Relaxed structures from a DFT study of GaEt3 adsorbed on bare Ir(111)

They can include metastable forms and reference structures, such as a clean host or a free molecule. Learned potentials proposed many of the starting structures, and made any amorphous part.

A slab (C6GaH15Ir64), relaxed in r2SCAN+rVV10 with the first 32 atoms held:
86
Lattice="10.8437 0 0 -5.4218 9.3909 0 0 0 28" pbc="T T F"
Ir 0 1.565 5
Ir 2.711 1.565 5
Ir 5.422 1.565 5
Ir 8.133 1.565 5
Ir -1.355 3.913 5
Ir 1.355 3.913 5
Ir 4.066 3.913 5
Ir 6.777 3.913 5
Ir -2.711 6.261 5
Ir 0 6.261 5
Ir 2.711 6.261 5
Ir 5.422 6.261 5
Ir -4.066 8.608 5
Ir -1.355 8.608 5
Ir 1.355 8.608 5
Ir 4.066 8.608 5
Ir 1.355 0.783 7.213
Ir 4.066 0.783 7.213
Ir 6.777 0.783 7.213
Ir 9.488 0.783 7.213
Ir 0 3.13 7.213
Ir 2.711 3.13 7.213
Ir 5.422 3.13 7.213
Ir 8.133 3.13 7.213
Ir -1.355 5.478 7.213
Ir 1.355 5.478 7.213
Ir 4.066 5.478 7.213
Ir 6.777 5.478 7.213
Ir -2.711 7.826 7.213
Ir 0 7.826 7.213
Ir 2.711 7.826 7.213
Ir 5.422 7.826 7.213
Ir -1.342 2.346 9.386
Ir 6.784 2.344 9.386
Ir 1.364 2.355 9.398
Ir 4.07 2.352 9.39
Ir -2.703 4.698 9.383
Ir 0.007 4.694 9.411
Ir 2.71 4.707 9.42
Ir 5.426 4.695 9.389
Ir -4.062 7.037 9.393
Ir -1.345 7.038 9.387
Ir 1.369 7.029 9.412
Ir 4.059 7.033 9.408
Ir -5.417 9.387 9.391
Ir -2.702 9.388 9.386
Ir 0.009 9.382 9.389
Ir 2.718 9.384 9.39
Ir 0.009 1.547 11.563
Ir 2.725 1.555 11.559
Ir 5.429 1.562 11.561
Ir 8.136 1.563 11.561
Ir -1.386 3.891 11.594
Ir 1.37 3.901 11.6
Ir 4.085 3.896 11.558
Ir 6.787 3.903 11.557
Ir -2.713 6.267 11.556
Ir 0.003 6.281 11.589
Ir 5.451 6.258 11.557
Ir -4.056 8.61 11.563
Ir -1.348 8.608 11.562
Ir 1.357 8.621 11.56
Ir 4.077 8.626 11.553
Ir 2.754 6.273 11.709
Ga -0.049 4.668 13.675
C 2.929 6.445 13.818
H 2.973 7.515 14.046
H 0.205 1.583 14.134
H 5.06 6.113 14.111
H 2.152 3.189 14.226
H 1.983 6.084 14.23
H 4.085 4.648 14.257
H -2.111 5.936 14.448
C 4.093 5.724 14.464
C 1.202 3.43 14.701
H -0.291 7.677 14.653
C 0.416 2.175 15.038
C -1.171 5.712 14.959
H -0.547 2.392 15.508
C -0.498 6.979 15.469
H 1.413 4.04 15.588
H 4.07 5.858 15.553
H 0.98 1.522 15.712
H -1.386 5.015 15.777
H 0.449 6.768 15.972
H -1.139 7.497 16.19

A slab (C6GaH15Ir64), relaxed in r2SCAN+rVV10 with the first 32 atoms held:
86
Lattice="10.8437 0 0 -5.4218 9.3909 0 0 0 28" pbc="T T F"
Ir 0 1.565 5
Ir 2.711 1.565 5
Ir 5.422 1.565 5
Ir 8.133 1.565 5
Ir -1.355 3.913 5
Ir 1.355 3.913 5
Ir 4.066 3.913 5
Ir 6.777 3.913 5
Ir -2.711 6.261 5
Ir 0 6.261 5
Ir 2.711 6.261 5
Ir 5.422 6.261 5
Ir -4.066 8.608 5
Ir -1.355 8.608 5
Ir 1.355 8.608 5
Ir 4.066 8.608 5
Ir 1.355 0.783 7.213
Ir 4.066 0.783 7.213
Ir 6.777 0.783 7.213
Ir 9.488 0.783 7.213
Ir 0 3.13 7.213
Ir 2.711 3.13 7.213
Ir 5.422 3.13 7.213
Ir 8.133 3.13 7.213
Ir -1.355 5.478 7.213
Ir 1.355 5.478 7.213
Ir 4.066 5.478 7.213
Ir 6.777 5.478 7.213
Ir -2.711 7.826 7.213
Ir 0 7.826 7.213
Ir 2.711 7.826 7.213
Ir 5.422 7.826 7.213
Ir 1.355 2.348 9.381
Ir 4.068 2.347 9.39
Ir 6.786 2.347 9.388
Ir -1.35 2.359 9.408
Ir -2.692 4.685 9.409
Ir -0.002 4.685 9.426
Ir 2.706 4.695 9.396
Ir 5.429 4.693 9.394
Ir -4.059 7.035 9.393
Ir -1.345 7.03 9.399
Ir 1.36 7.027 9.406
Ir 4.072 7.04 9.372
Ir -5.419 9.39 9.395
Ir -2.709 9.388 9.387
Ir 0.007 9.382 9.39
Ir 2.718 9.389 9.386
Ir 0.017 1.549 11.557
Ir 8.12 1.546 11.551
Ir 2.711 1.565 11.562
Ir 5.42 1.558 11.56
Ir 1.361 3.887 11.59
Ir 4.078 3.9 11.561
Ir 6.758 3.904 11.557
Ir -2.721 6.273 11.559
Ir -0.017 6.271 11.601
Ir 2.743 6.274 11.59
Ir 5.417 6.262 11.559
Ir -4.067 8.607 11.563
Ir -1.36 8.617 11.557
Ir 1.359 8.619 11.568
Ir 4.071 8.605 11.561
Ir -1.382 3.891 11.707
Ga 1.417 5.522 13.672
C -1.555 3.689 13.814
H 9.275 2.616 14.029
H 7.149 3.965 14.1
H 1.068 8.599 14.149
H -0.621 4.072 14.232
H -0.836 6.938 14.206
H -2.755 5.448 14.285
H 3.491 4.282 14.463
C 8.104 4.369 14.467
H 1.671 2.545 14.703
C 0.116 6.72 14.687
C 2.552 4.516 14.971
C 0.864 7.992 15.044
C 1.879 3.258 15.506
H 1.827 7.797 15.524
H 8.123 4.21 15.554
H -0.088 6.096 15.566
H 0.273 8.622 15.718
H 2.767 5.229 15.775
H 0.932 3.479 16.005
H 2.52 2.754 16.236

A slab (C6GaH15Ir64), relaxed in r2SCAN+rVV10 with the first 32 atoms held:
86
Lattice="10.8437 0 0 -5.4218 9.3909 0 0 0 28" pbc="T T F"
Ir 0 1.565 5
Ir 2.711 1.565 5
Ir 5.422 1.565 5
Ir 8.133 1.565 5
Ir -1.355 3.913 5
Ir 1.355 3.913 5
Ir 4.066 3.913 5
Ir 6.777 3.913 5
Ir -2.711 6.261 5
Ir 0 6.261 5
Ir 2.711 6.261 5
Ir 5.422 6.261 5
Ir -4.066 8.608 5
Ir -1.355 8.608 5
Ir 1.355 8.608 5
Ir 4.066 8.608 5
Ir 1.355 0.783 7.213
Ir 4.066 0.783 7.213
Ir 6.777 0.783 7.213
Ir 9.488 0.783 7.213
Ir 0 3.13 7.213
Ir 2.711 3.13 7.213
Ir 5.422 3.13 7.213
Ir 8.133 3.13 7.213
Ir -1.355 5.478 7.213
Ir 1.355 5.478 7.213
Ir 4.066 5.478 7.213
Ir 6.777 5.478 7.213
Ir -2.711 7.826 7.213
Ir 0 7.826 7.213
Ir 2.711 7.826 7.213
Ir 5.422 7.826 7.213
Ir 0.013 0.009 9.385
Ir 8.139 -0.001 9.379
Ir 6.783 2.347 9.381
Ir -1.33 2.353 9.379
Ir 1.364 2.37 9.41
Ir 4.071 2.351 9.388
Ir -2.697 4.694 9.38
Ir 0.015 4.699 9.441
Ir 2.697 4.7 9.398
Ir 5.407 4.681 9.419
Ir -4.055 7.033 9.378
Ir -1.341 7.021 9.402
Ir 1.343 7.023 9.397
Ir 4.063 7.037 9.386
Ir -2.685 9.381 9.414
Ir 0.004 9.386 9.387
Ir 2.715 1.525 11.537
Ir -2.77 6.248 11.546
Ir 1.411 8.635 11.532
Ir -0.003 1.548 11.563
Ir 5.449 1.57 11.551
Ir 8.14 1.569 11.559
Ir -1.405 3.881 11.571
Ir 4.09 3.928 11.611
Ir 6.787 3.903 11.558
Ir 2.724 6.312 11.55
Ir 5.42 6.276 11.556
Ir -4.081 8.604 11.558
Ir -1.363 8.613 11.608
Ir 4.083 8.62 11.558
Ir 1.445 3.886 11.803
Ir -0.005 6.343 11.796
H 3.827 3.95 13.422
H -1.213 8.412 13.407
C -0.569 7.414 13.55
C 2.65 3.838 13.567
Ga -0.206 4.508 13.568
H 2.885 1.707 13.963
H 1.204 8.615 13.979
H 2.507 4.771 14.124
H -1.335 6.859 14.102
C 2.546 2.619 14.475
C 0.547 7.885 14.472
H 1.514 2.439 14.78
H 1.181 7.047 14.772
H -2.636 5.239 15.249
H 8.341 3.493 15.264
H 3.166 2.743 15.37
H 0.14 8.36 15.372
C -0.586 4.509 15.489
C -2.098 4.405 15.708
H -0.067 3.665 15.948
H -0.179 5.419 15.936
H -2.342 4.4 16.774

A slab (C6GaH15Ir64), relaxed in r2SCAN+rVV10 with the first 32 atoms held:
86
Lattice="10.8437 0 0 -5.4218 9.3909 0 0 0 28" pbc="T T F"
Ir 0 1.565 5
Ir 2.711 1.565 5
Ir 5.422 1.565 5
Ir 8.133 1.565 5
Ir -1.355 3.913 5
Ir 1.355 3.913 5
Ir 4.066 3.913 5
Ir 6.777 3.913 5
Ir -2.711 6.261 5
Ir 0 6.261 5
Ir 2.711 6.261 5
Ir 5.422 6.261 5
Ir -4.066 8.608 5
Ir -1.355 8.608 5
Ir 1.355 8.608 5
Ir 4.066 8.608 5
Ir 1.355 0.783 7.213
Ir 4.066 0.783 7.213
Ir 6.777 0.783 7.213
Ir 9.488 0.783 7.213
Ir 0 3.13 7.213
Ir 2.711 3.13 7.213
Ir 5.422 3.13 7.213
Ir 8.133 3.13 7.213
Ir -1.355 5.478 7.213
Ir 1.355 5.478 7.213
Ir 4.066 5.478 7.213
Ir 6.777 5.478 7.213
Ir -2.711 7.826 7.213
Ir 0 7.826 7.213
Ir 2.711 7.826 7.213
Ir 5.422 7.826 7.213
Ir -1.349 2.339 9.387
Ir 1.365 2.349 9.392
Ir 4.072 2.346 9.393
Ir 6.782 2.338 9.39
Ir -2.701 4.697 9.39
Ir 0.011 4.704 9.402
Ir 2.716 4.709 9.408
Ir 5.423 4.694 9.387
Ir -4.063 7.04 9.387
Ir -1.338 7.045 9.407
Ir 1.37 7.038 9.429
Ir 4.06 7.033 9.408
Ir -5.416 9.381 9.393
Ir -2.708 9.389 9.374
Ir 0.008 9.375 9.4
Ir 2.72 9.382 9.38
Ir 0.005 1.56 11.566
Ir 2.714 1.558 11.558
Ir 5.43 1.574 11.562
Ir 8.136 1.56 11.563
Ir -1.354 3.896 11.555
Ir 1.354 3.893 11.557
Ir 4.088 3.892 11.557
Ir 6.789 3.905 11.562
Ir -2.719 6.249 11.566
Ir 0.002 6.236 11.609
Ir 5.452 6.253 11.551
Ir -4.063 8.607 11.56
Ir -1.383 8.627 11.59
Ir 1.382 8.617 11.588
Ir 4.074 8.621 11.557
Ir 2.753 6.239 11.707
Ga -0.054 7.881 13.667
C 3.005 6.207 13.816
H 3.945 6.723 14.033
H 3.817 4.21 14.118
H -0.186 5.184 14.147
H -2.56 6.05 14.136
H 2.211 6.834 14.227
H 2.062 4.296 14.284
H 5.329 0.871 14.528
C 2.991 4.843 14.475
C -0.446 6.122 14.637
H 7.779 0.251 14.668
C -1.914 6.16 15.021
C 0.229 9.332 15.005
C 7.092 0.038 15.492
H 0.217 6.239 15.502
H -2.2 7.095 15.51
H 3.108 4.943 15.562
H -2.167 5.336 15.695
H -0.459 9.117 15.829
H 2.005 8.504 15.969
H 7.202 0.84 16.228

A slab (C6GaH15Ir64), relaxed in r2SCAN+rVV10 with the first 32 atoms held:
86
Lattice="10.8437 0 0 -5.4218 9.3909 0 0 0 28" pbc="T T F"
Ir 0 1.565 5
Ir 2.711 1.565 5
Ir 5.422 1.565 5
Ir 8.133 1.565 5
Ir -1.355 3.913 5
Ir 1.355 3.913 5
Ir 4.066 3.913 5
Ir 6.777 3.913 5
Ir -2.711 6.261 5
Ir 0 6.261 5
Ir 2.711 6.261 5
Ir 5.422 6.261 5
Ir -4.066 8.608 5
Ir -1.355 8.608 5
Ir 1.355 8.608 5
Ir 4.066 8.608 5
Ir 1.355 0.783 7.213
Ir 4.066 0.783 7.213
Ir 6.777 0.783 7.213
Ir 9.488 0.783 7.213
Ir 0 3.13 7.213
Ir 2.711 3.13 7.213
Ir 5.422 3.13 7.213
Ir 8.133 3.13 7.213
Ir -1.355 5.478 7.213
Ir 1.355 5.478 7.213
Ir 4.066 5.478 7.213
Ir 6.777 5.478 7.213
Ir -2.711 7.826 7.213
Ir 0 7.826 7.213
Ir 2.711 7.826 7.213
Ir 5.422 7.826 7.213
Ir 0.012 0.021 9.397
Ir 2.7 0.009 9.398
Ir 8.139 -0.001 9.387
Ir -1.329 2.347 9.402
Ir 1.361 2.333 9.441
Ir 4.052 2.329 9.41
Ir 6.8 2.33 9.414
Ir -2.696 4.691 9.377
Ir 0.008 4.684 9.381
Ir 2.719 4.671 9.379
Ir 5.42 4.679 9.385
Ir -4.062 7.049 9.386
Ir 1.359 7.039 9.381
Ir 4.07 7.038 9.379
Ir -1.35 7.063 9.419
Ir -0.001 9.385 9.388
Ir 5.459 1.582 11.536
Ir -1.374 3.971 11.546
Ir 4.071 8.547 11.532
Ir 8.125 1.569 11.608
Ir 4.08 3.924 11.563
Ir 6.774 3.928 11.558
Ir 1.358 3.971 11.572
Ir 5.42 6.24 11.558
Ir -2.726 6.255 11.556
Ir 0.014 6.257 11.558
Ir 2.712 6.253 11.559
Ir -4.104 8.571 11.551
Ir -1.356 8.581 11.611
Ir 1.366 8.582 11.551
Ir -0.074 1.529 11.796
Ir 2.78 1.501 11.802
H 8.372 1.544 13.407
H -1.507 8.797 13.422
C 9.56 1.487 13.55
C 3.427 0.483 13.566
Ga 1.415 2.617 13.568
H 5.395 1.336 13.958
H 3.986 8.743 13.984
H 2.549 0.143 14.127
H -1.188 2.429 14.1
C 9.71 0.287 14.476
C 4.434 1.181 14.47
H -0.092 0.159 14.778
H 4.081 2.169 14.769
H -0.3 4.477 15.248
H 1.333 5.109 15.292
H 9.093 0.404 15.374
H 4.634 0.587 15.369
C 1.236 2.939 15.491
C 0.678 4.346 15.719
H 0.582 2.176 15.922
H 2.215 2.825 15.961
H 0.564 4.557 16.785

A slab (C6GaH15Ir64), relaxed in r2SCAN+rVV10 with the first 32 atoms held:
86
Lattice="10.8437 0 0 -5.4218 9.3909 0 0 0 28" pbc="T T F"
Ir 0 1.565 5
Ir 2.711 1.565 5
Ir 5.422 1.565 5
Ir 8.133 1.565 5
Ir -1.355 3.913 5
Ir 1.355 3.913 5
Ir 4.066 3.913 5
Ir 6.777 3.913 5
Ir -2.711 6.261 5
Ir 0 6.261 5
Ir 2.711 6.261 5
Ir 5.422 6.261 5
Ir -4.066 8.608 5
Ir -1.355 8.608 5
Ir 1.355 8.608 5
Ir 4.066 8.608 5
Ir 1.355 0.783 7.213
Ir 4.066 0.783 7.213
Ir 6.777 0.783 7.213
Ir 9.488 0.783 7.213
Ir 0 3.13 7.213
Ir 2.711 3.13 7.213
Ir 5.422 3.13 7.213
Ir 8.133 3.13 7.213
Ir -1.355 5.478 7.213
Ir 1.355 5.478 7.213
Ir 4.066 5.478 7.213
Ir 6.777 5.478 7.213
Ir -2.711 7.826 7.213
Ir 0 7.826 7.213
Ir 2.711 7.826 7.213
Ir 5.422 7.826 7.213
Ir -1.348 2.346 9.387
Ir 1.358 2.346 9.395
Ir 4.069 2.344 9.388
Ir 6.784 2.339 9.39
Ir -2.702 4.695 9.388
Ir 0.006 4.706 9.409
Ir 2.711 4.697 9.386
Ir 5.423 4.694 9.391
Ir -4.059 7.041 9.393
Ir -1.337 7.033 9.409
Ir 1.353 7.033 9.422
Ir 4.062 7.043 9.396
Ir -5.416 9.388 9.374
Ir -2.703 9.383 9.395
Ir 0.009 9.379 9.396
Ir 2.716 9.375 9.402
Ir 0.003 1.562 11.562
Ir 2.711 1.563 11.564
Ir 5.421 1.57 11.559
Ir 8.135 1.574 11.565
Ir -1.368 3.893 11.553
Ir 1.371 3.896 11.559
Ir 4.067 3.912 11.562
Ir 6.776 3.904 11.561
Ir 2.714 6.239 11.587
Ir 5.434 6.248 11.559
Ir -2.729 6.251 11.557
Ir -4.07 8.61 11.559
Ir -1.363 8.621 11.56
Ir 1.341 8.614 11.592
Ir 4.095 8.621 11.592
Ir -0.024 6.242 11.708
Ga 2.777 7.88 13.706
C -0.19 6.069 13.818
H -0.216 4.999 14.045
H -2.325 6.393 14.088
H 0.75 6.447 14.231
H 4.794 6.432 14.278
H -1.352 7.854 14.284
H 0.665 9.371 14.281
C -1.364 6.774 14.464
H 2.904 4.79 14.584
H 7.624 0.677 14.743
C 1.612 9.143 14.774
C 3.911 6.696 14.867
C 3.213 5.451 15.399
H -1.36 6.611 15.55
H 4.239 7.351 15.682
H 3.882 4.879 16.049
H 2.323 5.696 15.983
H 0.789 7.741 16.224
C 1.4 8.645 16.197
H 2.342 8.421 16.701
H 6.302 0.01 16.795

A slab (C6GaH15Ir64), relaxed in r2SCAN+rVV10 with the first 32 atoms held:
86
Lattice="10.8437 0 0 -5.4218 9.3909 0 0 0 28" pbc="T T F"
Ir 0 1.565 5
Ir 2.711 1.565 5
Ir 5.422 1.565 5
Ir 8.133 1.565 5
Ir -1.355 3.913 5
Ir 1.355 3.913 5
Ir 4.066 3.913 5
Ir 6.777 3.913 5
Ir -2.711 6.261 5
Ir 0 6.261 5
Ir 2.711 6.261 5
Ir 5.422 6.261 5
Ir -4.066 8.608 5
Ir -1.355 8.608 5
Ir 1.355 8.608 5
Ir 4.066 8.608 5
Ir 1.355 0.783 7.213
Ir 4.066 0.783 7.213
Ir 6.777 0.783 7.213
Ir 9.488 0.783 7.213
Ir 0 3.13 7.213
Ir 2.711 3.13 7.213
Ir 5.422 3.13 7.213
Ir 8.133 3.13 7.213
Ir -1.355 5.478 7.213
Ir 1.355 5.478 7.213
Ir 4.066 5.478 7.213
Ir 6.777 5.478 7.213
Ir -2.711 7.826 7.213
Ir 0 7.826 7.213
Ir 2.711 7.826 7.213
Ir 5.422 7.826 7.213
Ir -1.346 2.343 9.395
Ir 1.356 2.345 9.38
Ir 4.069 2.327 9.401
Ir 6.782 2.343 9.371
Ir -2.703 4.699 9.395
Ir 0.004 4.708 9.408
Ir 2.715 4.689 9.389
Ir 5.428 4.691 9.387
Ir -1.346 7.042 9.401
Ir 1.343 7.037 9.409
Ir 4.07 7.041 9.387
Ir -4.053 7.058 9.408
Ir -5.402 9.38 9.409
Ir -2.71 9.379 9.427
Ir -0.007 9.385 9.404
Ir 2.712 9.381 9.394
Ir -0.003 1.576 11.557
Ir 2.68 1.589 11.595
Ir 5.463 1.585 11.598
Ir 8.139 1.565 11.561
Ir -1.368 3.902 11.558
Ir 1.366 3.9 11.554
Ir 4.076 3.925 11.568
Ir 6.78 3.91 11.556
Ir -2.708 6.245 11.555
Ir 5.417 6.246 11.552
Ir 2.728 6.256 11.554
Ir -1.35 8.587 11.602
Ir 1.37 8.607 11.567
Ir 4.049 8.603 11.554
Ir 0.015 6.246 11.702
Ir -4.093 8.589 11.718
Ga 4.118 0.804 13.533
C 0.019 6.173 13.824
C -4.361 8.585 13.83
H 5.404 8.558 14.02
H 1.245 4.403 14.144
H -0.926 5.704 14.11
H 1.407 0.175 14.171
H 2.145 5.92 14.224
H -0.015 7.215 14.154
H 6.785 6.484 14.295
H -2.593 7.456 14.412
C 1.184 5.451 14.467
C -3.673 7.465 14.586
H 3.646 3.214 15.305
H 2.153 2.288 15.367
C 3.951 1.058 15.464
H 1.078 5.45 15.56
H -3.839 7.58 15.666
C 3.172 2.339 15.758
H 3.459 0.177 15.883
H 4.964 1.098 15.871
H 3.105 2.518 16.835

A slab (C6GaH15Ir64), relaxed in rev-vdW-DF2 with the first 32 atoms held:
86
Lattice="10.9141 0 0 -5.4571 9.4519 0 0 0 28.182" pbc="T T F"
Ir 0 1.575 5.033
Ir 2.729 1.575 5.033
Ir 5.457 1.575 5.033
Ir 8.186 1.575 5.033
Ir -1.364 3.938 5.033
Ir 1.364 3.938 5.033
Ir 4.092 3.938 5.033
Ir 6.821 3.938 5.033
Ir -2.729 6.302 5.033
Ir 0 6.302 5.033
Ir 2.729 6.302 5.033
Ir 5.457 6.302 5.033
Ir -4.092 8.664 5.033
Ir -1.364 8.664 5.033
Ir 1.364 8.664 5.033
Ir 4.092 8.664 5.033
Ir 1.364 0.788 7.26
Ir 4.092 0.788 7.26
Ir 6.821 0.788 7.26
Ir 9.55 0.788 7.26
Ir 0 3.15 7.26
Ir 2.729 3.15 7.26
Ir 5.457 3.15 7.26
Ir 8.186 3.15 7.26
Ir -1.364 5.514 7.26
Ir 1.364 5.514 7.26
Ir 4.092 5.514 7.26
Ir 6.821 5.514 7.26
Ir -2.729 7.877 7.26
Ir 0 7.877 7.26
Ir 2.729 7.877 7.26
Ir 5.457 7.877 7.26
Ir 1.365 2.361 9.442
Ir 6.826 2.36 9.433
Ir 2.731 4.721 9.45
Ir 5.462 4.723 9.448
Ir 4.095 7.087 9.447
Ir 4.095 2.345 9.461
Ir -1.356 2.359 9.454
Ir -2.722 4.73 9.454
Ir 0.004 4.741 9.469
Ir -4.081 7.105 9.469
Ir -1.355 7.088 9.464
Ir 1.35 7.083 9.471
Ir -5.439 9.442 9.47
Ir -2.731 9.44 9.487
Ir -0.008 9.447 9.465
Ir 2.729 9.443 9.454
Ir -0.004 1.589 11.632
Ir 8.191 1.577 11.636
Ir -1.378 3.929 11.633
Ir 1.373 3.927 11.629
Ir 6.823 3.937 11.632
Ir 4.1 3.951 11.644
Ir -2.728 6.287 11.629
Ir 2.744 6.297 11.631
Ir 5.451 6.288 11.627
Ir 1.377 8.665 11.643
Ir 4.073 8.66 11.629
Ir 2.697 1.599 11.669
Ir 5.498 1.596 11.669
Ir -1.362 8.645 11.678
Ir 0.015 6.286 11.779
Ir -4.123 8.646 11.794
Ga 4.159 0.821 13.633
C 0.006 6.229 13.915
C -4.404 8.664 13.918
H 5.422 8.671 14.098
H -0.949 5.756 14.196
H -0.035 7.282 14.235
H 1.427 0.194 14.252
H 1.236 4.455 14.267
H 2.139 5.986 14.336
H 6.734 6.551 14.415
H -2.667 7.475 14.518
C 1.169 5.514 14.578
C -3.754 7.528 14.691
H 3.715 3.218 15.501
C 4.027 1.05 15.591
H 2.214 2.28 15.569
H 1.051 5.53 15.678
H -3.917 7.668 15.777
C 3.249 2.322 15.938
H 3.55 0.148 16
H 5.061 1.086 15.967
H 3.207 2.468 17.03

A slab (C6GaH15Ir64), relaxed in vdW-DF2 with the first 32 atoms held:
86
Lattice="11.2731 0 0 -5.6365 9.7628 0 0 0 29.1088" pbc="T T F"
Ir 0 1.627 5.198
Ir 2.818 1.627 5.198
Ir 5.637 1.627 5.198
Ir 8.455 1.627 5.198
Ir -1.409 4.068 5.198
Ir 1.409 4.068 5.198
Ir 4.227 4.068 5.198
Ir 7.045 4.068 5.198
Ir -2.818 6.509 5.198
Ir 0 6.509 5.198
Ir 2.818 6.509 5.198
Ir 5.637 6.509 5.198
Ir -4.227 8.949 5.198
Ir -1.409 8.949 5.198
Ir 1.409 8.949 5.198
Ir 4.227 8.949 5.198
Ir 1.409 0.814 7.499
Ir 4.227 0.814 7.499
Ir 7.045 0.814 7.499
Ir 9.864 0.814 7.499
Ir 0 3.254 7.499
Ir 2.818 3.254 7.499
Ir 5.637 3.254 7.499
Ir 8.455 3.254 7.499
Ir -1.409 5.695 7.499
Ir 1.409 5.695 7.499
Ir 4.227 5.695 7.499
Ir 7.045 5.695 7.499
Ir -2.818 8.136 7.499
Ir 0 8.136 7.499
Ir 2.818 8.136 7.499
Ir 5.637 8.136 7.499
Ir 1.405 2.438 9.742
Ir 7.047 2.439 9.734
Ir -1.402 2.439 9.761
Ir 4.226 2.418 9.771
Ir -2.812 4.891 9.761
Ir 0.001 4.902 9.775
Ir 2.816 4.878 9.752
Ir 5.639 4.881 9.752
Ir -4.214 7.345 9.775
Ir -1.401 7.324 9.77
Ir 1.386 7.316 9.776
Ir 4.228 7.324 9.751
Ir -2.824 9.749 9.801
Ir -5.615 9.752 9.775
Ir -0.015 9.758 9.777
Ir 2.814 9.755 9.758
Ir -0.001 1.637 12.01
Ir 8.456 1.631 12.016
Ir -1.426 4.061 12.012
Ir 1.418 4.059 12.004
Ir 4.236 4.087 12.025
Ir 7.044 4.066 12.009
Ir -2.818 6.501 12.006
Ir 2.828 6.501 12.007
Ir 5.626 6.499 12.004
Ir 1.422 8.945 12.02
Ir 4.203 8.946 12.004
Ir 2.767 1.656 12.061
Ir 5.691 1.653 12.066
Ir -1.412 8.926 12.073
Ir 0.018 6.489 12.252
Ir -4.272 8.92 12.279
Ga 4.298 0.907 14.06
C -0.033 6.466 14.433
C -4.544 8.936 14.447
H 5.651 8.9 14.614
H -0.997 6.024 14.691
H -0.051 7.518 14.725
H 1.436 0.159 14.767
H 1.146 4.672 14.882
H 2.082 6.171 14.93
H 7.039 6.835 14.973
H -2.769 7.811 15.087
C 1.105 5.732 15.151
C -3.85 7.822 15.24
H 2.207 2.22 16.031
H 3.631 3.26 16.016
C 4.104 1.116 16.065
H 0.95 5.792 16.238
H -4.033 7.97 16.314
H 3.688 0.182 16.446
C 3.222 2.33 16.421
H 5.119 1.223 16.456
H 3.15 2.444 17.507
